Relaxed surfaces of MgSiAs2 (Pna21)

Miller indices refer to the conventional cell with roughly a = 6.8 Å, b = 8.3 Å, c = 6.6 Å. A slab's termination, or an adsorbate's site, needn't be the most stable one. Unless it was free, the lattice is the bulk crystal's, which may come from another functional.

A (010) slab with H added as an adsorbate (As16HMg8Si8, net moment 1 μB), relaxed in r2SCAN with the first 16 atoms held:
33
Lattice="6.6073 0 0 0 6.8498 0 0 0 29.1464" pbc="T T F"
As 6.024 6.281 5.613
As 2.281 3.748 6.134
Mg 3.592 5.986 6.417
Si 0.113 4.429 6.614
Mg 6.585 0.532 7.967
As 5.606 2.949 7.992
Si 3.22 2.986 8.151
As 2.585 0.696 8.279
As 2.532 4.122 10.1
Si 3.273 6.367 10.212
Mg 6.515 3.977 10.266
As 5.646 6.446 10.282
As 2.33 0.376 12.168
Si 6.572 0.423 12.272
Mg 3.248 2.798 12.257
As 5.854 2.671 12.455
As 5.858 6.112 14.198
Si 6.569 3.862 14.357
Mg 3.241 6.211 14.414
As 2.327 3.775 14.495
As 5.636 3.019 16.325
Mg 6.552 0.584 16.382
Si 3.267 2.898 16.45
As 2.556 0.642 16.63
As 2.583 4.071 18.38
Mg 6.587 4.016 18.556
Si 3.247 6.347 18.605
As 5.622 6.455 18.617
Mg 3.331 2.42 20.284
Si 0.045 0.421 20.569
As 5.887 2.608 20.625
As 2.384 0.049 20.717
H 6.109 6.526 21.738

A (010) slab with H added as an adsorbate (As16HMg8Si8, net moment 1 μB), relaxed in r2SCAN with the first 16 atoms held:
33
Lattice="6.6073 0 0 0 6.8498 0 0 0 29.1464" pbc="T T F"
As 6.024 6.281 5.613
As 2.281 3.748 6.134
Mg 3.592 5.986 6.417
Si 0.113 4.429 6.614
Mg 6.585 0.532 7.967
As 5.606 2.949 7.992
Si 3.22 2.986 8.151
As 2.585 0.696 8.279
As 2.532 4.122 10.1
Si 3.273 6.367 10.212
Mg 6.515 3.977 10.266
As 5.646 6.446 10.282
As 2.33 0.376 12.168
Si 6.572 0.423 12.272
Mg 3.248 2.798 12.257
As 5.854 2.671 12.455
As 5.854 6.107 14.193
Si 6.569 3.86 14.361
Mg 3.24 6.217 14.415
As 2.327 3.781 14.492
As 5.633 3.014 16.331
Mg 6.552 0.584 16.365
Si 3.264 2.907 16.447
As 2.554 0.654 16.624
As 2.578 4.097 18.371
Mg 6.585 4.087 18.523
Si 3.263 6.373 18.595
As 5.633 6.48 18.614
Mg 3.323 2.466 20.264
Si 0.04 0.5 20.525
As 2.366 0.106 20.701
As 5.878 2.716 20.651
H 6.379 3.221 21.977

A (010) slab with H added as an adsorbate (As16HMg8Si8, net moment 1 μB), relaxed in r2SCAN with the first 16 atoms held:
33
Lattice="6.6073 0 0 0 6.8498 0 0 0 29.1464" pbc="T T F"
As 6.024 6.281 5.613
As 2.281 3.748 6.134
Mg 3.592 5.986 6.417
Si 0.113 4.429 6.614
Mg 6.585 0.532 7.967
As 5.606 2.949 7.992
Si 3.22 2.986 8.151
As 2.585 0.696 8.279
As 2.532 4.122 10.1
Si 3.273 6.367 10.212
Mg 6.515 3.977 10.266
As 5.646 6.446 10.282
As 2.33 0.376 12.168
Si 6.572 0.423 12.272
Mg 3.248 2.798 12.257
As 5.854 2.671 12.455
As 5.869 6.103 14.198
Si 6.568 3.849 14.375
Mg 3.266 6.204 14.366
As 2.327 3.791 14.491
Mg 6.506 0.547 16.418
Si 3.291 2.912 16.426
As 5.655 3.026 16.377
As 2.531 0.675 16.515
As 2.585 4.068 18.376
Si 3.323 6.317 18.365
As 5.642 6.289 18.648
Mg -0.001 3.863 18.753
Si 0.073 1.221 19.728
As 2.292 0.523 20.231
Mg 3.732 2.717 20.31
As 6.091 2.839 21.196
H 2.354 6.331 21.328

A (010) slab with H added as an adsorbate (As16HMg8Si8, net moment 1 μB), relaxed in r2SCAN with the first 16 atoms held:
33
Lattice="6.6073 0 0 0 6.8498 0 0 0 29.1464" pbc="T T F"
As 6.024 6.281 5.613
As 2.281 3.748 6.134
Mg 3.592 5.986 6.417
Si 0.113 4.429 6.614
Mg 6.585 0.532 7.967
As 5.606 2.949 7.992
Si 3.22 2.986 8.151
As 2.585 0.696 8.279
As 2.532 4.122 10.1
Si 3.273 6.367 10.212
Mg 6.515 3.977 10.266
As 5.646 6.446 10.282
As 2.33 0.376 12.168
Si 6.572 0.423 12.272
Mg 3.248 2.798 12.257
As 5.854 2.671 12.455
As 5.854 6.101 14.188
Si 6.569 3.853 14.369
Mg 3.247 6.23 14.404
As 2.328 3.804 14.486
Mg 6.494 0.554 16.386
Si 3.272 2.932 16.434
As 5.642 3.017 16.357
As 2.512 0.696 16.573
As 2.638 4.127 18.377
Si 3.251 6.432 18.522
Mg 0.066 3.999 18.603
As 5.594 6.346 18.611
Si 0.276 1.106 19.662
Mg 3.379 2.502 20.278
As 2.234 0.22 20.578
As 5.87 2.84 20.862
H 6.488 2.762 22.23

A (010) slab with H added as an adsorbate (As16HMg8Si8, net moment 0.3 μB), relaxed in r2SCAN with the first 16 atoms held:
33
Lattice="6.6073 0 0 0 6.8498 0 0 0 29.1464" pbc="T T F"
As 6.024 6.281 5.613
As 2.281 3.748 6.134
Mg 3.592 5.986 6.417
Si 0.113 4.429 6.614
Mg 6.585 0.532 7.967
As 5.606 2.949 7.992
Si 3.22 2.986 8.151
As 2.585 0.696 8.279
As 2.532 4.122 10.1
Si 3.273 6.367 10.212
Mg 6.515 3.977 10.266
As 5.646 6.446 10.282
As 2.33 0.376 12.168
Si 6.572 0.423 12.272
Mg 3.248 2.798 12.257
As 5.854 2.671 12.455
As 5.85 6.092 14.196
Si 6.575 3.842 14.376
Mg 3.248 6.239 14.399
As 2.327 3.818 14.459
As 5.637 2.969 16.335
Mg 6.519 0.493 16.415
Si 3.254 3.014 16.448
As 2.522 0.738 16.553
As 2.624 4.229 18.358
Si 3.519 0.213 18.597
Mg 0.054 3.819 18.632
H 4.107 1.642 18.654
As 5.717 6.237 18.696
Si 0.245 0.904 20.016
Mg 3.57 2.631 20.219
As 2.367 0.246 20.662
As 6.086 2.737 21.014
